Relaxed structures from a DFT study of an O vacancy near the interface of amorphous Al2O3 on amorphous InGaZn4O7

They can include metastable forms and reference structures, such as a clean host or a free molecule. Learned potentials proposed many of the starting structures, and made any amorphous part.

A reaction's end (Al52Ga11H2In11O154Zn44, charge +2), relaxed in r2SCAN:
274
Lattice="11 0 0 0 11 0 0 0 25.5228" pbc="T T T"
Al 3.658 1.387 0.043
Zn 3.528 4.465 0.106
Zn 0.579 1.383 0.241
O 5.599 4.143 0.231
O 8.616 7.723 0.274
Zn 5.109 8.629 0.307
Al 10.659 4.624 0.36
Zn 2.21 7.028 0.438
Ga 6.651 0.433 0.543
Zn 10.536 7.944 0.638
O 6.954 9.647 0.563
O 3.267 8.88 0.793
In 7.544 5.661 0.907
O 5.991 7.123 1.279
Zn 8.652 2.176 1.534
O 2.975 5.649 1.476
O 4.011 1.898 1.693
O 10.483 1.54 1.865
O 6.863 1.304 2.14
O 10.848 4.488 2.143
In 7.748 8.406 2.149
O 7.814 3.848 2.166
O 0.909 7.618 2.151
In 5.723 3.157 2.359
Zn 4.497 6.515 2.39
Zn 1.352 5.696 2.642
O 8.46 6.49 2.659
Zn 2.458 8.928 2.684
Zn 10.811 10.846 2.813
O 9.589 9.317 2.914
O 1.742 10.699 2.919
Ga 3.09 0.97 3.058
Zn 0.374 2.775 3.19
O 4.929 4.885 3.334
O 3.856 7.899 3.633
O 6.983 9.576 3.641
In 8.987 4.77 3.733
Zn 10.588 7.759 3.688
O 2.214 2.462 3.784
O 4.427 10.986 3.825
Zn 6.327 0.599 3.899
O 5.509 2.506 4.424
O 2.007 5.473 4.471
Zn 5.318 8.935 4.486
Ga 8.682 10.015 4.579
O 10.267 3.334 4.745
In 3.462 3.849 4.718
O 10.314 0.148 4.774
Zn 5.794 5.757 4.858
O 0.998 8.389 4.94
O 10.037 6.266 5
Zn 2.671 7.303 5.116
O 7.711 0.423 5.354
O 7.613 5.02 5.353
Zn 0.971 10.315 5.413
O 6.398 7.4 5.584
Zn 4.332 0.531 5.71
O 9.023 8.59 5.682
In 0.444 4.82 5.78
Zn 9.48 1.573 5.92
Ga 8.169 6.873 5.926
O 4.701 4.679 6.115
O 2.486 0.257 6.194
In 6.486 3.243 6.223
O 5.113 9.776 6.216
O 1.925 3.591 6.662
In 10.773 7.929 6.706
O 3.333 7.747 6.86
Zn 6.693 10.818 6.934
O 5.441 1.462 7.047
Zn 1.601 1.67 7.061
O 8.239 2.449 7.151
Zn 5.434 8.183 7.285
O 0.794 9.555 7.439
Zn 2.897 9.613 7.417
O 0.651 6.149 7.454
O 10.768 1.509 7.572
O 8.868 6.971 7.719
Zn 4.727 5.124 8.001
O 6.279 4.025 8.245
Zn 2.424 6.803 8.242
O 6.809 9.59 8.419
Zn 9.754 2.881 8.535
Ga 2.029 3.859 8.533
O 5.654 6.756 8.546
Zn 4.289 1.203 8.587
Zn 0.091 10.887 8.653
Zn 7.05 2.339 8.804
O 2.624 2.146 8.906
Zn 7.317 5.614 8.907
O 3.904 10.318 8.929
Zn 10.289 5.73 8.963
O 3.166 5.143 9.151
In 8.406 8.524 9.222
O 8.833 4.486 9.321
O 0.439 4.012 9.41
O 9.574 10.175 9.696
O 2.365 7.776 9.84
O 5.74 1.393 9.942
O 8.62 2.058 10.071
Zn 5.733 10.232 10.066
O 10.444 7.19 10.229
O 1.208 0.002 10.257
O 7.558 7.064 10.432
Zn 5.553 7.295 10.401
In 2.882 9.635 10.694
Ga 8.6 0.391 10.825
In 2.183 1.726 10.988
Ga 1.088 7.302 11.041
Ga 8.462 3.696 11.098
Zn 3.489 5.133 11.222
O 4.794 8.856 11.245
O 6.636 3.929 11.318
O 7.242 10.315 11.302
Ga 5.449 2.494 11.375
Zn 0.447 4.416 11.372
Zn 10.838 10.039 11.422
O 3.751 3.215 11.562
Zn 9.008 6.952 11.744
O 3.517 0.34 11.81
O 9.642 4.964 11.817
O 4.957 6.156 11.939
O 1.721 5.805 12.027
O 1.217 8.838 12.047
O 9.789 0.437 12.215
O 0.755 2.683 12.156
Zn 6.489 5.319 12.745
O 9.417 8.644 12.65
O 8.468 2.666 12.857
Zn 4.742 7.855 12.97
Zn 7.771 9.589 13.009
O 5.667 1.632 13.104
Ga 10.203 2.017 13.131
Al 4.15 0.556 13.41
O 8.012 6.224 13.601
Zn 0.026 8.598 13.683
Zn 9.689 5.296 13.773
O 3.022 7.551 13.869
Zn 4.3 3.309 13.974
Al 2.014 6.099 13.988
Ga 7.117 2.452 14.078
Zn 1.6 2.699 14.136
O 6.337 8.306 14.104
O 2.723 4.464 14.223
O 0.239 6.674 14.212
O 3.23 1.687 14.299
O 10.526 3.723 14.35
O 6.172 4.092 14.311
O 4.233 9.994 14.308
O 0.237 1.264 14.406
O 7.212 10.629 14.579
O 1.238 9.629 14.845
Al 7.582 7.312 14.943
Al 2.865 8.942 14.923
Al 5.789 9.755 15.216
Al 0.37 0.015 15.543
O 7.788 1.906 15.724
O 9.04 7.843 15.809
Al 8.132 0.203 15.932
O 9.713 10.441 15.933
Al 5.876 4.766 16.034
O 4.373 5.739 16.012
O 1.848 6.056 16.004
Al 0.192 6.711 16.032
O 4.554 3.281 16.135
Al 10.732 3.769 16.069
Al 2.973 4.466 16.131
O 1.481 3.296 16.242
O 6.92 6.351 16.27
O 5.298 0.169 16.511
O 10.068 5.423 16.505
O 3.179 8.45 16.585
O 6.342 8.912 16.682
Al 9.717 8.98 16.929
Al 4.772 1.784 17.037
O 7.342 4.135 16.984
O 0.881 0.544 17.064
O 0.303 8.186 17.062
O 9.844 2.836 17.196
Al 8.458 5.448 17.39
Al 3.474 6.552 17.37
Al 1.572 2.028 17.497
Al 7.937 2.522 17.494
O 7.723 0.053 17.687
Al 6.429 7.518 17.803
Al 1.888 8.675 17.788
O 3.234 1.542 17.919
O 3.071 4.772 17.933
Al 6.058 10.282 17.926
O 6.098 2.297 18.166
O 4.993 6.67 18.423
O 7.84 6.694 18.573
O 2.387 7.244 18.633
O 9.418 9.393 18.641
O 1.053 2.975 18.901
O 2.092 10.026 18.858
O 9.158 4.611 18.962
O 8.763 1.934 19.073
Al 10.163 3.103 19.052
O 6.038 8.887 19.079
Al 8.915 0.161 19.209
Al 3.215 0.339 19.225
O 4.979 0.107 19.294
Al 2.423 4.212 19.445
Al 5.616 3.129 19.613
O 6.349 4.724 19.93
Al 8.157 5.585 20.021
Al 5.119 5.991 20.034
Al 9.85 8.343 19.983
O 3.841 3.131 20.096
O 1.088 5.345 20.07
O 0.586 8.377 20.219
O 10.597 0.266 20.298
Al 1.973 7.001 20.336
Al 1.059 10.126 20.433
Al 5.006 8.728 20.511
O 7.706 10.958 20.519
Al 6.04 0.407 20.748
O 3.534 5.628 20.659
O 9.286 6.812 20.717
O 2.365 0.398 20.799
O 10.496 3.069 20.938
O 3.291 8.384 20.987
O 5.863 2.131 21.077
O 5.842 7.222 21.148
Al 0.475 4.445 21.427
O 9.191 9.15 21.445
O 5.323 10.04 21.634
Al 10.737 1.476 21.675
H 7.423 4.213 21.712
Al 4.239 2.642 21.801
O 8.13 4.872 21.759
O 2.078 3.85 22.074
O 1.815 6.699 22.17
Al 8.367 10.577 22.159
Al 9.104 7.589 22.283
O 0.86 10.116 22.432
Al 3.218 5.364 22.504
Al 2.325 0.337 22.587
O 9.255 1.144 22.6
O 3.947 1.176 22.747
O 4.665 4.079 22.801
Al 2.958 8.108 22.765
O 1.076 1.657 22.945
O 10.615 5.017 22.909
O 6.848 0.361 23.027
Al 5.913 7.273 22.958
O 4.205 6.842 23.186
O 7.698 7.398 23.26
O 10.504 7.673 23.309
Al 5.093 10.634 23.344
Al 8.922 4.556 23.372
O 3.276 9.87 23.483
O 7.484 3.336 23.558
Al 10.689 9.421 23.613
Al 7.92 1.624 23.66
Al 0.803 6.441 23.696
Al 1.678 3.281 23.792
O 8.907 9.804 23.791
H 6.398 5.728 23.916
Al 5.944 4.166 24.019
O 5.865 8.844 23.974
O 2.241 5.138 24.114
O 1.938 7.933 24.274
Al 7.715 8.747 24.607
O 3.094 2.813 24.777
O 5.076 0.435 25.065
O 0.373 3.215 25.073
O 9.008 4.785 25.142
Al 2.174 9.624 25.068
O 0.325 9.625 25.265
O 2.206 0.395 25.445
O 8.094 1.36 25.359
O 0.302 6.201 25.445

A reaction's end (Al52Ga11H2In11O154Zn44, charge +2), relaxed in r2SCAN:
274
Lattice="11 0 0 0 11 0 0 0 25.5228" pbc="T T T"
O 2.154 0.378 0.073
Al 3.591 1.416 0.127
Zn 3.563 4.412 0.073
O 5.527 3.984 0.181
O 8.544 7.732 0.187
Zn 0.55 1.385 0.305
Al 10.72 4.597 0.393
Zn 2.173 7.065 0.492
Zn 10.49 7.911 0.514
Zn 5.092 8.727 0.512
Ga 6.634 0.505 0.574
O 6.973 9.727 0.655
In 7.594 5.742 0.761
O 3.199 8.897 0.829
O 2.981 5.629 1.434
O 5.993 7.17 1.367
Zn 8.611 2.278 1.479
O 3.923 1.963 1.756
O 10.407 1.566 1.882
O 7.765 3.95 2.106
O 0.874 7.619 2.107
O 6.855 1.38 2.158
O 10.872 4.482 2.17
In 7.748 8.412 2.169
In 5.69 3.212 2.343
Zn 4.466 6.516 2.398
O 8.627 6.537 2.55
Zn 1.373 5.694 2.638
Zn 2.376 8.935 2.726
Zn 10.74 10.885 2.843
O 9.556 9.338 2.939
O 1.676 10.711 3.016
Ga 3.039 0.98 3.105
Zn 0.335 2.779 3.219
O 4.872 4.896 3.356
Zn 10.536 7.724 3.619
O 3.812 7.91 3.629
In 8.955 4.808 3.695
O 6.955 9.58 3.658
O 4.408 10.991 3.808
Zn 6.31 0.623 3.89
O 2.155 2.453 3.851
O 5.475 2.519 4.422
O 1.977 5.475 4.476
Zn 5.277 8.951 4.478
Ga 8.648 10.019 4.604
O 10.208 3.361 4.744
In 3.43 3.845 4.737
O 10.28 0.157 4.801
Zn 5.742 5.773 4.873
O 0.964 8.382 4.881
O 9.992 6.29 5.011
Zn 2.639 7.298 5.114
O 7.575 5.038 5.31
O 7.673 0.437 5.358
Zn 0.977 10.318 5.357
O 6.37 7.412 5.58
Zn 4.324 0.556 5.697
O 8.97 8.615 5.739
In 0.401 4.825 5.777
Zn 9.451 1.58 5.923
Ga 8.139 6.877 5.934
O 4.673 4.68 6.129
O 2.477 0.268 6.173
In 6.468 3.253 6.21
O 5.059 9.78 6.217
O 1.89 3.596 6.659
In 10.759 7.936 6.659
O 3.312 7.734 6.85
Zn 6.659 10.813 6.926
O 5.428 1.469 7.047
Zn 1.572 1.67 7.033
O 8.223 2.47 7.141
Zn 5.411 8.181 7.279
O 0.621 6.159 7.441
O 0.801 9.544 7.403
Zn 2.902 9.617 7.384
O 10.749 1.502 7.571
O 8.819 6.935 7.726
Zn 4.715 5.121 8.014
O 6.272 4.029 8.236
Zn 2.398 6.795 8.23
O 6.78 9.58 8.4
Zn 9.743 2.879 8.527
Ga 2.014 3.847 8.527
O 5.642 6.755 8.54
Zn 4.269 1.196 8.579
Zn 0.091 10.865 8.625
Zn 7.029 2.337 8.789
O 2.603 2.132 8.896
Zn 7.323 5.618 8.878
O 3.889 10.309 8.922
Zn 10.277 5.724 8.956
O 3.147 5.131 9.149
In 8.377 8.515 9.2
O 8.823 4.475 9.32
O 0.428 4.004 9.406
O 9.569 10.15 9.664
O 2.368 7.748 9.839
O 5.725 1.382 9.931
Zn 5.713 10.22 10.049
O 8.606 2.043 10.05
O 10.446 7.163 10.238
O 1.194 10.975 10.241
O 7.554 7.056 10.428
Zn 5.55 7.279 10.395
In 2.87 9.613 10.68
Ga 8.6 0.373 10.788
In 2.166 1.7 10.973
Ga 1.092 7.27 11.039
Ga 8.452 3.675 11.084
Zn 3.484 5.11 11.216
O 4.787 8.841 11.237
O 6.629 3.904 11.319
O 7.241 10.296 11.262
Ga 5.437 2.476 11.367
Zn 0.447 4.389 11.365
Zn 10.823 9.995 11.397
O 3.736 3.19 11.559
Zn 9.008 6.926 11.734
O 3.491 0.314 11.813
O 9.642 4.923 11.812
O 4.96 6.128 11.929
O 1.719 5.774 12.026
O 1.217 8.814 12.035
O 9.781 0.406 12.185
O 0.742 2.651 12.16
O 9.426 8.626 12.641
Zn 6.491 5.294 12.745
O 8.459 2.632 12.848
Zn 4.745 7.823 12.949
Zn 7.781 9.577 12.961
O 5.648 1.611 13.097
Ga 10.187 1.975 13.117
Al 4.138 0.532 13.404
O 8.03 6.202 13.575
Zn 0.039 8.56 13.666
Zn 9.687 5.243 13.759
O 3.026 7.517 13.852
Zn 4.292 3.276 13.97
Al 2.002 6.068 13.992
O 6.387 8.299 14.038
Ga 7.11 2.417 14.068
Zn 1.58 2.648 14.125
O 2.692 4.412 14.207
O 0.22 6.636 14.194
O 3.219 1.649 14.313
O 6.173 4.056 14.304
O 4.26 9.97 14.308
O 0.2 1.22 14.409
O 10.503 3.679 14.379
O 7.227 10.662 14.533
O 1.257 9.594 14.825
Al 7.619 7.29 14.924
Al 2.882 8.908 14.905
Al 5.846 9.714 15.144
Al 0.376 10.96 15.53
O 7.789 1.893 15.727
O 9.119 7.749 15.814
Al 8.167 0.192 15.896
O 4.336 5.681 15.939
O 9.717 10.379 15.934
Al 5.876 4.75 16.018
O 1.817 6.033 15.977
Al 0.135 6.702 16.019
O 4.574 3.239 16.137
Al 10.73 3.724 16.093
Al 2.949 4.426 16.094
O 1.477 3.235 16.243
O 6.845 6.334 16.172
O 5.3 0.129 16.569
O 10.097 5.367 16.579
O 3.205 8.409 16.561
O 6.545 8.902 16.574
O 0.909 0.492 17.044
O 7.338 4.108 17.029
Al 9.721 8.933 16.961
Al 4.804 1.772 17.062
O 0.324 8.177 17.066
O 9.818 2.821 17.246
Al 3.477 6.511 17.307
Al 1.608 1.963 17.488
Al 7.92 2.459 17.518
Al 8.523 5.335 17.508
O 7.76 0.098 17.676
Al 6.439 7.436 17.688
Al 1.915 8.65 17.775
Al 6.173 10.225 17.837
O 3.051 4.736 17.881
O 3.284 1.52 17.969
O 6.106 2.243 18.23
O 5.014 6.564 18.316
O 7.78 6.596 18.518
O 2.441 7.214 18.602
O 9.414 9.423 18.666
O 2.172 10.022 18.821
O 1.075 2.907 18.894
O 5.964 8.843 18.888
O 8.763 1.899 19.141
Al 10.162 3.069 19.082
O 9.165 4.581 19.1
Al 8.896 0.135 19.244
Al 3.246 0.343 19.279
Al 2.448 4.127 19.369
O 4.917 10.892 19.646
Al 5.72 3.156 19.677
O 6.407 4.772 20.047
Al 5.16 6.054 19.989
O 3.918 3.198 20.084
O 1.168 5.259 20.073
Al 8.141 5.614 20.128
O 0.649 8.347 20.104
Al 9.924 8.493 20.074
O 10.638 0.182 20.329
Al 2.011 6.942 20.284
Al 4.88 8.944 20.295
Al 1.159 10.065 20.382
O 9.183 7.028 20.512
O 7.705 10.797 20.577
O 3.582 5.729 20.675
O 2.316 0.436 20.787
O 10.541 3.022 20.932
O 3.197 8.549 20.924
Al 6.084 0.378 21.046
O 5.717 7.402 20.972
O 5.894 2.137 21.107
Al 0.604 4.323 21.42
Al 10.724 1.433 21.651
O 9.499 9.176 21.7
Al 4.263 2.735 21.823
O 5.418 9.763 21.838
O 2.235 3.748 22.066
O 8.377 5.498 22.083
O 1.808 6.743 22.127
Al 8.945 7.244 22.25
Al 8.413 10.511 22.227
O 1.079 9.77 22.357
Al 3.291 5.4 22.458
Al 2.367 0.377 22.559
O 9.237 1.127 22.558
O 4.02 1.161 22.647
Al 5.806 8.032 22.63
Al 2.507 8.444 22.588
O 4.761 4.187 22.818
O 6.781 0.416 22.942
O 1.045 1.562 22.933
O 10.864 4.763 22.985
O 4.317 6.996 23.127
O 7.504 7.851 23.076
O 10.388 7.439 23.307
O 7.579 3.38 23.44
Al 9.032 4.538 23.368
Al 10.552 9.248 23.402
O 3.217 9.996 23.542
Al 5.022 10.683 23.484
Al 7.905 1.666 23.595
Al 0.851 6.37 23.688
Al 1.664 3.297 23.786
O 8.874 9.917 23.903
Al 6.083 4.226 24.024
O 2.357 5.173 24.056
H 4.083 7.082 24.059
O 5.717 9.045 24.183
O 2.003 7.903 24.252
H 6.736 5.728 24.382
Al 7.642 8.862 24.627
O 3.077 2.758 24.706
O 5.037 0.529 25.128
O 0.467 3.195 25.144
O 9.118 4.719 25.148
O 0.275 9.533 25.073
Al 2.104 9.634 25.086
O 8.014 1.443 25.309
O 0.369 6.163 25.442

A reaction's end (Al52Ga11H2In11O154Zn44, charge +2), relaxed in r2SCAN:
274
Lattice="11 0 0 0 11 0 0 0 25.5228" pbc="T T T"
Al 3.656 1.381 0.043
Zn 3.527 4.46 0.107
Zn 0.576 1.376 0.241
O 5.597 4.138 0.231
O 8.614 7.716 0.273
Zn 5.107 8.622 0.307
Al 10.657 4.617 0.36
Zn 2.207 7.022 0.439
Ga 6.648 0.426 0.544
Zn 10.533 7.937 0.639
O 6.952 9.64 0.563
O 3.265 8.875 0.793
In 7.539 5.653 0.906
O 5.988 7.116 1.279
Zn 8.649 2.168 1.536
O 2.973 5.642 1.477
O 4.009 1.892 1.693
O 10.48 1.533 1.866
O 6.86 1.296 2.141
O 10.846 4.481 2.143
In 7.746 8.398 2.149
O 7.812 3.84 2.166
O 0.908 7.612 2.151
In 5.721 3.15 2.36
Zn 4.494 6.508 2.39
Zn 1.349 5.689 2.642
O 8.457 6.482 2.657
Zn 2.456 8.922 2.684
Zn 10.809 10.838 2.814
O 9.587 9.309 2.914
O 1.74 10.693 2.916
Ga 3.088 0.963 3.058
Zn 0.371 2.767 3.191
O 4.927 4.878 3.334
O 3.853 7.893 3.634
O 6.981 9.569 3.64
In 8.984 4.763 3.733
Zn 10.587 7.752 3.689
O 2.211 2.455 3.785
O 4.423 10.979 3.826
Zn 6.323 0.593 3.901
O 5.507 2.499 4.424
O 2.005 5.467 4.472
Zn 5.317 8.926 4.486
Ga 8.679 10.008 4.578
O 10.263 3.327 4.746
In 3.46 3.841 4.718
O 10.311 0.141 4.774
Zn 5.791 5.749 4.858
O 0.995 8.382 4.942
O 10.034 6.258 4.999
Zn 2.668 7.297 5.117
O 7.709 0.417 5.354
O 7.611 5.013 5.353
Zn 0.966 10.308 5.416
O 6.394 7.392 5.584
Zn 4.328 0.52 5.713
O 9.019 8.583 5.681
In 0.441 4.814 5.78
Zn 9.477 1.566 5.92
Ga 8.166 6.866 5.926
O 4.698 4.672 6.115
O 2.482 0.248 6.196
In 6.482 3.236 6.223
O 5.114 9.768 6.215
O 1.921 3.584 6.662
In 10.768 7.922 6.707
O 3.329 7.741 6.861
Zn 6.691 10.812 6.934
O 5.437 1.454 7.047
Zn 1.598 1.664 7.061
O 8.235 2.441 7.151
Zn 5.429 8.177 7.286
O 0.788 9.547 7.442
Zn 2.887 9.605 7.423
O 0.648 6.141 7.454
O 10.764 1.502 7.571
O 8.865 6.964 7.718
Zn 4.724 5.117 8.001
O 6.275 4.017 8.245
Zn 2.42 6.795 8.242
O 6.806 9.585 8.42
Zn 9.75 2.874 8.534
Ga 2.025 3.852 8.533
O 5.651 6.749 8.546
Zn 4.286 1.196 8.587
Zn 0.086 10.882 8.654
Zn 7.046 2.331 8.804
O 2.62 2.139 8.906
Zn 7.313 5.606 8.908
O 3.9 10.311 8.93
Zn 10.286 5.723 8.963
O 3.162 5.136 9.151
In 8.403 8.518 9.222
O 8.829 4.479 9.321
O 0.436 4.005 9.409
O 9.57 10.168 9.697
O 2.361 7.77 9.839
O 5.736 1.386 9.942
O 8.617 2.051 10.071
Zn 5.73 10.225 10.066
O 10.441 7.182 10.23
O 1.205 10.995 10.257
O 7.555 7.057 10.432
Zn 5.549 7.289 10.401
In 2.878 9.629 10.695
Ga 8.597 0.384 10.826
In 2.18 1.72 10.987
Ga 1.084 7.295 11.04
Ga 8.459 3.688 11.098
Zn 3.486 5.126 11.222
O 4.791 8.849 11.245
O 6.633 3.922 11.318
O 7.238 10.309 11.304
Ga 5.446 2.487 11.375
Zn 0.444 4.41 11.372
Zn 10.835 10.033 11.423
O 3.747 3.209 11.562
Zn 9.005 6.945 11.744
O 3.513 0.334 11.812
O 9.639 4.957 11.817
O 4.954 6.15 11.939
O 1.718 5.799 12.027
O 1.213 8.831 12.047
O 9.786 0.43 12.216
O 0.752 2.676 12.157
Zn 6.486 5.312 12.745
O 9.413 8.637 12.651
O 8.465 2.659 12.857
Zn 4.739 7.848 12.971
Zn 7.768 9.583 13.009
O 5.664 1.626 13.104
Ga 10.2 2.01 13.132
Al 4.147 0.55 13.411
O 8.01 6.218 13.601
Zn 0.023 8.591 13.683
Zn 9.686 5.288 13.772
O 3.019 7.544 13.869
Zn 4.297 3.302 13.975
Al 2.011 6.092 13.988
Ga 7.114 2.445 14.078
Zn 1.597 2.692 14.136
O 6.335 8.299 14.105
O 2.72 4.458 14.222
O 0.236 6.667 14.211
O 3.228 1.68 14.301
O 10.522 3.715 14.35
O 6.17 4.085 14.311
O 4.23 9.987 14.309
O 0.234 1.257 14.406
O 7.209 10.623 14.579
O 1.235 9.622 14.846
Al 7.58 7.306 14.943
Al 2.862 8.935 14.923
Al 5.786 9.748 15.217
Al 0.367 0.008 15.543
O 7.785 1.9 15.724
O 9.039 7.834 15.809
Al 8.129 0.197 15.931
O 9.71 10.433 15.933
Al 5.873 4.759 16.034
O 4.37 5.733 16.012
O 1.844 6.049 16.003
Al 0.187 6.705 16.031
O 4.552 3.275 16.136
Al 10.729 3.762 16.069
Al 2.969 4.461 16.13
O 1.478 3.289 16.242
O 6.918 6.344 16.27
O 5.295 0.162 16.512
O 10.065 5.415 16.505
O 3.177 8.442 16.586
O 6.342 8.906 16.683
Al 9.715 8.973 16.93
Al 4.769 1.777 17.036
O 7.339 4.128 16.985
O 0.878 0.537 17.064
O 0.301 8.179 17.062
O 9.841 2.829 17.197
Al 8.455 5.441 17.39
Al 3.472 6.546 17.37
Al 1.569 2.021 17.496
Al 7.934 2.514 17.494
O 7.721 0.048 17.687
Al 6.428 7.511 17.803
Al 1.885 8.668 17.788
O 3.231 1.536 17.919
O 3.068 4.766 17.932
Al 6.056 10.276 17.927
O 6.095 2.29 18.166
O 4.991 6.663 18.423
O 7.838 6.688 18.573
O 2.385 7.237 18.634
O 9.415 9.387 18.641
O 1.05 2.969 18.901
O 2.089 10.019 18.858
O 9.156 4.605 18.962
O 8.761 1.928 19.074
Al 10.161 3.097 19.051
O 6.035 8.88 19.079
Al 8.913 0.155 19.21
Al 3.213 0.332 19.225
O 4.977 0.1 19.295
Al 2.419 4.204 19.443
Al 5.613 3.123 19.613
O 6.347 4.718 19.93
Al 8.155 5.578 20.021
Al 5.117 5.985 20.034
Al 9.847 8.337 19.983
O 3.839 3.125 20.095
O 1.087 5.338 20.07
O 0.583 8.37 20.219
O 10.594 0.259 20.298
Al 1.972 6.995 20.337
Al 1.056 10.119 20.433
Al 5.003 8.723 20.511
O 7.703 10.952 20.519
Al 6.038 0.401 20.749
O 3.532 5.623 20.66
O 9.283 6.805 20.718
O 2.362 0.391 20.798
O 10.495 3.062 20.938
O 3.289 8.378 20.988
O 5.859 2.125 21.077
O 5.84 7.216 21.148
Al 0.474 4.437 21.427
O 9.189 9.144 21.445
O 5.32 10.035 21.634
Al 10.735 1.469 21.675
H 7.424 4.203 21.711
Al 4.234 2.636 21.801
O 8.13 4.864 21.758
O 2.077 3.842 22.075
O 1.813 6.693 22.17
Al 8.364 10.571 22.159
Al 9.102 7.583 22.283
O 0.858 10.11 22.432
Al 3.216 5.358 22.505
Al 2.322 0.331 22.587
O 9.253 1.138 22.6
O 3.944 1.17 22.747
O 4.663 4.073 22.802
Al 2.956 8.102 22.765
O 1.074 1.651 22.946
O 10.614 5.01 22.909
O 6.845 0.355 23.027
Al 5.911 7.267 22.958
O 4.203 6.836 23.187
O 7.696 7.392 23.26
O 10.502 7.667 23.309
Al 5.091 10.629 23.344
Al 8.92 4.549 23.371
O 3.274 9.864 23.483
O 7.482 3.329 23.558
Al 10.687 9.415 23.613
Al 7.917 1.618 23.661
Al 0.801 6.434 23.697
Al 1.676 3.275 23.793
O 8.905 9.798 23.791
H 6.396 5.722 23.916
Al 5.942 4.16 24.019
O 5.863 8.838 23.973
O 2.239 5.131 24.114
O 1.936 7.927 24.274
Al 7.713 8.741 24.607
O 3.093 2.807 24.777
O 5.073 0.429 25.065
O 0.371 3.208 25.074
O 9.006 4.778 25.142
Al 2.171 9.618 25.068
O 0.323 9.619 25.265
O 2.204 0.389 25.444
O 8.091 1.354 25.359
O 0.3 6.194 25.445
